Relaxed structures: TiAl(101) on N-ended Ti3AlN(001) (antiperovskite structure)

The metal film is strained to fit the substrate, and the learned potential PET-MAD placed it. DFT then relaxed the substrate's upper half and the film's two nearest planes, with the rest of the film rigid.

The strained film alone (24 Al and 24 Ti atoms), relaxed in r2SCAN+rVV10:
48
Lattice="4.1047 4.1047 0 -8.2094 12.3141 0 0 0 26.4249" pbc="T T F"
Ti -2.942 9.76 13.787
Al 1.202 3.646 13.918
Al -1.596 4.368 13.904
Al -5.021 7.688 13.886
Al -5.661 10.498 13.947
Al -4.276 15.25 13.907
Ti -0.884 1.6 14.013
Ti 0.492 6.362 14.017
Al -0.219 9.09 13.956
Ti -6.367 13.206 14.032
Ti -2.267 7.133 14.064
Ti -3.633 12.457 14.07
Al 0.266 0.354 16.25
Al 1.64 5.139 16.249
Ti -4.459 9.271 16.178
Al -2.45 11.27 16.22
Ti 2.322 2.401 16.279
Ti -0.418 3.099 16.264
Al -1.098 5.826 16.25
Al -3.833 6.504 16.269
Ti 0.958 7.882 16.27
Ti -1.783 8.553 16.311
Al -5.207 11.985 16.272
Ti -3.149 14.046 16.282
Al 0.754 1.89 18.561
Ti 2.806 3.942 18.561
Ti 0.07 4.626 18.561
Ti -2.667 5.31 18.561
Al 2.122 6.678 18.561
Al -0.614 7.362 18.561
Al -3.351 8.046 18.561
Ti -1.299 10.099 18.561
Ti -4.035 10.783 18.561
Ti -6.771 11.467 18.561
Al -1.983 12.835 18.561
Al -4.719 13.519 18.561
Ti -0.856 1.387 20.868
Al 1.197 3.439 20.868
Al -1.54 4.123 20.868
Ti 0.512 6.176 20.868
Ti -2.224 6.86 20.868
Ti -4.96 7.544 20.868
Al -0.172 8.912 20.868
Al -2.908 9.596 20.868
Al -5.645 10.28 20.868
Ti -3.592 12.333 20.868
Ti -6.329 13.017 20.868
Al -4.276 15.069 20.868

The substrate's slab alone (10 Al, 10 N and 30 Ti atoms), relaxed in r2SCAN+rVV10:
50
Lattice="4.1047 4.1047 0 -8.2094 12.3141 0 0 0 26.4249" pbc="T T F"
Al 0 0.001 5.521
Ti 2.052 2.053 5.5
Al 0 4.105 5.521
Ti -2.053 6.157 5.5
Ti 2.052 6.157 5.5
Al -4.104 8.21 5.521
Al 0 8.21 5.521
Ti -6.157 10.262 5.5
Ti -2.053 10.262 5.5
Al -4.104 12.315 5.521
Ti 0 2.052 7.528
N 2.052 2.052 7.528
Ti -2.052 4.105 7.528
Ti 2.052 4.105 7.528
Ti -4.105 6.157 7.528
N -2.052 6.157 7.528
Ti 0 6.157 7.528
N 2.052 6.157 7.528
Ti -2.052 8.209 7.528
N -6.157 10.262 7.528
Ti -4.105 10.262 7.528
N -2.052 10.262 7.528
Ti -6.157 12.314 7.528
Ti -2.052 12.314 7.528
Ti -4.105 14.367 7.528
Al 0 0 9.595
Ti 2.052 2.052 9.571
Al 0 4.105 9.595
Ti -2.053 6.157 9.571
Ti 2.052 6.157 9.571
Al -4.105 8.209 9.595
Al 0 8.209 9.595
Ti -6.157 10.262 9.571
Ti -2.053 10.262 9.571
Al -4.105 12.314 9.595
Ti 0 2.052 11.46
Ti -2.053 4.104 11.459
Ti 2.052 4.104 11.459
Ti -4.105 6.157 11.46
Ti 0 6.157 11.46
Ti -2.053 8.209 11.459
Ti -4.105 10.261 11.46
Ti -6.157 12.314 11.459
Ti -2.053 12.314 11.459
Ti -4.105 14.366 11.46
N 2.052 2.052 11.778
N -2.053 6.157 11.778
N 2.052 6.157 11.778
N -6.157 10.261 11.778
N -2.053 10.261 11.778

The strained film alone (24 Al and 24 Ti atoms), relaxed in r2SCAN+rVV10:
48
Lattice="4.1047 4.1047 0 -8.2094 12.3141 0 0 0 26.4249" pbc="T T F"
Al 1.123 3.418 13.992
Al -1.614 4.102 13.992
Al -0.246 8.891 13.992
Al -2.982 9.575 13.992
Al -5.719 10.259 13.992
Al -4.35 15.048 13.992
Ti 3.156 5.459 14.11
Ti 0.42 6.143 14.11
Ti -2.317 6.828 14.11
Ti -0.949 11.616 14.11
Ti -3.685 12.3 14.11
Ti -6.421 12.985 14.11
Al 1.584 4.903 16.334
Al -1.152 5.587 16.334
Al -3.889 6.271 16.334
Al -2.52 11.06 16.334
Al -5.257 11.744 16.334
Al -7.993 12.428 16.334
Ti -0.464 2.849 16.354
Ti 0.905 7.638 16.354
Ti -1.832 8.322 16.354
Ti -4.568 9.006 16.354
Ti -3.2 13.795 16.354
Ti -5.937 14.479 16.354
Al 0.705 1.638 18.637
Ti 2.757 3.69 18.637
Ti 0.02 4.375 18.637
Ti -2.716 5.059 18.637
Al 2.073 6.427 18.637
Al -0.664 7.111 18.637
Al -3.4 7.795 18.637
Ti -1.348 9.848 18.637
Ti -4.084 10.532 18.637
Ti -6.821 11.216 18.637
Al -2.032 12.584 18.637
Al -4.768 13.268 18.637
Al 1.147 3.188 20.945
Al -1.589 3.872 20.945
Ti 3.2 5.24 20.945
Ti 0.463 5.924 20.945
Ti -2.273 6.609 20.945
Al -0.221 8.661 20.945
Al -2.957 9.345 20.945
Al -5.694 10.029 20.945
Ti -0.905 11.397 20.945
Ti -3.642 12.081 20.945
Ti -6.378 12.766 20.945
Al -4.326 14.818 20.945
